Relaxed point defects in HgBZn2LiS5 (P1)

Each is one defect in a periodic cell, named by the atoms that it adds and removes. Nearby atoms may have rearranged, and its site needn't be the most stable one. Unless it was free, the lattice is the bulk crystal's, which may come from another functional.

P in place of one S atom (B5Hg5Li5PS24Zn10, charge -1), loosely relaxed in r2SCAN+rVV10:
50
Lattice="-3.1655 7.3189 5.8612 3.2867 -7.3117 5.8127 8.6074 4.9411 0.0011" pbc="T T T"
S 5.439 2.113 0.653
Zn 3.305 1.521 1.253
S 2.385 3.489 2.089
S 8.864 3.461 2.071
Li 0.114 2.956 2.415
Li 6.594 2.948 2.498
S 3.087 -0.11 2.909
S 5.17 4.835 2.926
B 1.255 -0.554 3.47
B 7.703 -0.504 3.47
B 3.391 4.347 3.501
P 0.165 1.012 3.777
S 6.648 1.051 3.951
S 2.334 5.915 3.957
Zn 2.195 -4 4.522
Zn 6.628 5.731 4.527
Zn 4.334 0.933 4.562
Zn 0.059 5.735 4.606
S 1.455 -1.796 5.003
S 7.89 -1.74 4.995
S 3.554 3.129 5.024
S 5.734 8.003 5.01
Hg 0.961 2.339 5.572
Hg 7.672 2.492 5.744
Hg 5.502 -2.428 5.766
Hg -3.103 7.268 5.831
Hg 3.363 7.322 5.764
S 10.851 -0.287 6.421
S 4.414 -0.312 6.476
S 0.168 4.518 6.522
S 6.542 4.558 6.509
Zn 6.623 8.871 7.024
Zn 2.26 -0.851 7.055
Zn 8.74 -0.865 7.068
Zn 4.406 3.978 7.055
S 1.362 1.089 7.94
S 7.815 1.089 7.921
S 3.516 5.95 7.94
Li 5.563 0.49 8.324
Li 7.738 5.376 8.328
Li 1.292 5.322 8.364
S 2.011 -2.489 8.742
S 6.332 7.274 8.739
S 4.171 2.386 8.771
B 2.371 1.898 9.348
B 8.828 1.946 9.328
S 1.334 3.462 9.829
S 7.78 3.507 9.798
Zn 5.499 3.348 10.41
S 2.574 0.661 10.872

P in place of one S atom (B5Hg5Li5PS24Zn10, charge +1), loosely relaxed in r2SCAN+rVV10:
50
Lattice="-3.1655 7.3189 5.8612 3.2867 -7.3117 5.8127 8.6074 4.9411 0.0011" pbc="T T T"
S 5.397 2.179 0.682
Zn 3.253 1.566 1.245
S 8.854 3.458 2.14
S 2.264 3.448 2.197
Li 6.578 2.975 2.527
Li -0.021 2.86 2.681
S 5.089 4.857 2.792
S 3.01 -0.04 2.953
B 7.71 -0.541 3.442
B 3.347 4.379 3.499
B 1.276 -0.687 3.564
S 6.652 1.022 3.885
S 2.297 5.911 3.976
Zn 6.28 6.127 4.213
P 0.087 0.757 4.323
Zn 2.284 -4.188 4.545
Zn 4.388 0.848 4.577
Zn 0.014 5.75 4.634
S 1.612 -1.93 5.002
S 7.81 -1.731 4.974
S 3.736 3.152 5.016
S 5.628 8.161 5.014
Hg 7.833 2.282 5.668
Hg 1.238 2.413 5.651
Hg 3.211 7.404 5.712
Hg 5.413 -2.513 5.816
S 7.376 4.841 5.811
Hg 5.472 12.157 5.854
S 4.467 -0.334 6.498
S 10.869 -0.342 6.549
S 0.176 4.5 6.527
Zn 8.665 -0.804 6.957
Zn 2.326 -0.887 7.064
Zn 6.649 8.866 7.102
Zn 3.997 3.872 7.154
S 3.56 5.954 7.847
S 1.427 1.062 7.945
S 7.767 1.159 7.907
Li 7.787 5.394 8.134
Li 5.568 0.469 8.339
Li 1.266 5.382 8.389
S 6.354 7.199 8.733
S 1.993 -2.471 8.755
S 4.204 2.352 8.823
B 8.788 2.063 9.294
B 2.397 1.865 9.38
S 7.736 3.62 9.71
S 1.361 3.432 9.81
Zn 5.503 3.416 10.436
S 2.546 0.647 10.906

P in place of one S atom (B5Hg5Li5PS24Zn10, charge +3), loosely relaxed in r2SCAN+rVV10:
50
Lattice="-3.1655 7.3189 5.8612 3.2867 -7.3117 5.8127 8.6074 4.9411 0.0011" pbc="T T T"
S 5.397 2.199 0.696
Zn 3.271 1.544 1.294
S 2.211 3.379 2.201
Li 6.628 3.004 2.507
S 8.808 4.147 2.501
Li -0.035 2.852 2.666
S 5.014 4.815 2.79
S 3.262 -0.087 2.995
B 7.735 -0.551 3.437
B 3.274 4.314 3.487
B 1.629 -0.658 3.746
S 6.741 1.06 3.839
S 2.208 5.826 3.996
P 0.19 0.678 4.061
Zn 5.883 6.022 4.437
Zn 2.344 -4.159 4.563
Zn 4.559 0.831 4.636
Zn -0.078 5.74 4.601
S 7.816 -1.751 4.947
S 3.679 3.096 5.03
S 5.44 8.151 4.975
S 1.731 -1.95 5.1
Hg 7.946 2.273 5.636
S 7.499 4.934 5.611
Hg 2.942 7.389 5.727
Hg 5.412 -2.536 5.825
Hg 1.43 2.673 6.14
S 4.559 -0.342 6.553
S 10.825 -0.335 6.554
S -0.08 4.59 6.575
Zn 8.617 -0.827 6.939
Zn 6.618 8.443 6.888
Zn 2.44 -0.934 7.111
Zn 4.121 3.836 7.186
S 7.744 1.158 7.846
S 3.686 5.941 7.783
S 1.42 0.974 7.967
Li 7.729 5.382 8.053
Li 1.384 5.316 8.339
Li 5.603 0.426 8.417
S 1.956 -2.523 8.753
S 4.208 2.289 8.827
S 6.384 7.24 8.767
B 8.748 2.046 9.227
B 2.413 1.839 9.397
S 7.674 3.593 9.624
S 1.396 3.415 9.783
Zn 5.455 3.396 10.437
S 2.525 0.631 10.93
Hg 8.637 5.028 11.337

P in place of one S atom (B5Hg5Li5PS24Zn10, atomic moments summing to 0.6 μB), loosely relaxed in r2SCAN+rVV10:
50
Lattice="-3.1655 7.3189 5.8612 3.2867 -7.3117 5.8127 8.6074 4.9411 0.0011" pbc="T T T"
Zn 3.182 1.542 1.353
S 2.279 3.516 2.125
S 8.83 3.486 2.073
Li 0.066 2.851 2.526
Li 6.602 2.938 2.529
S 3.013 -0.123 2.937
S 5.164 4.79 2.862
B 7.691 -0.516 3.435
B 1.223 -0.6 3.496
B 3.365 4.339 3.489
S 6.624 1.038 3.896
S 0.178 0.96 3.951
S 2.38 5.907 3.997
Zn 2.216 -4.041 4.532
Zn 6.49 5.754 4.531
Zn 4.352 0.872 4.562
Zn 0.092 5.745 4.558
S 1.414 -1.833 5.01
S 7.872 -1.717 4.967
S 3.573 3.091 4.994
S 5.759 7.981 4.987
Hg 5.502 -2.466 5.729
Hg 7.617 2.413 5.748
Hg 1.183 2.389 5.758
Hg 3.309 7.454 5.789
P 2.075 9.426 6.402
S 4.435 -0.348 6.477
S 10.889 -0.325 6.451
S 0.131 4.513 6.477
S 6.569 4.549 6.459
Zn 2.294 -0.918 7.036
Zn 8.745 -0.876 7.014
Zn 4.43 3.99 7.03
Zn 6.605 8.862 7.034
S 1.374 1.025 7.93
S 7.823 1.058 7.91
S 3.531 5.927 7.905
Li 5.57 0.465 8.344
Li 1.287 5.332 8.315
Li 7.722 5.375 8.301
S 2.034 -2.525 8.723
S 4.186 2.386 8.721
S 6.33 7.279 8.736
B 2.399 1.904 9.317
B 8.851 1.929 9.299
S 1.335 3.453 9.778
S 7.808 3.497 9.754
Zn 5.511 3.419 10.353
S 2.611 0.673 10.847
Hg 0.208 -0.055 11.573

P in place of one S atom (B5Hg5Li5PS24Zn10, charge +2, atomic moments summing to 0.6 μB), loosely relaxed in r2SCAN+rVV10:
50
Lattice="-3.1655 7.3189 5.8612 3.2867 -7.3117 5.8127 8.6074 4.9411 0.0011" pbc="T T T"
S 5.407 2.203 0.692
Zn 3.269 1.572 1.243
S 2.248 3.431 2.197
S 8.881 3.526 2.166
Li 6.602 3.003 2.534
Li -0.01 2.872 2.699
S 5.062 4.859 2.817
S 3.089 -0.067 2.927
B 7.72 -0.551 3.452
B 3.317 4.36 3.495
B 1.39 -0.714 3.577
S 6.678 1.031 3.862
S 2.272 5.892 3.984
P 0.259 0.751 4.316
Zn 5.955 6.128 4.423
Zn 2.309 -4.241 4.578
Zn 4.444 0.817 4.572
Zn -0.011 5.756 4.618
S 1.67 -1.961 5.018
S 7.815 -1.743 4.977
S 3.725 3.121 5.011
S 5.579 8.236 5.061
Hg 7.936 2.21 5.644
S 7.458 4.889 5.626
Hg 3.114 7.422 5.722
Hg 5.415 -2.523 5.8
Hg 1.301 2.516 5.834
Hg 5.461 12.153 5.82
S 4.503 -0.34 6.503
S 0.097 4.537 6.536
S 10.864 -0.375 6.598
Zn 8.652 -0.814 6.964
Zn 2.384 -0.936 7.071
Zn 4.018 3.855 7.166
Zn 6.601 8.875 7.167
S 3.603 5.957 7.825
S 1.419 1.003 7.93
S 7.759 1.169 7.897
Li 7.74 5.386 8.08
Li 5.574 0.458 8.354
Li 1.317 5.347 8.368
S 1.978 -2.488 8.761
S 4.198 2.328 8.821
S 6.365 7.189 8.75
B 8.766 2.08 9.282
B 2.395 1.845 9.371
S 7.723 3.643 9.682
S 1.362 3.406 9.794
Zn 5.499 3.413 10.433
S 2.535 0.643 10.903
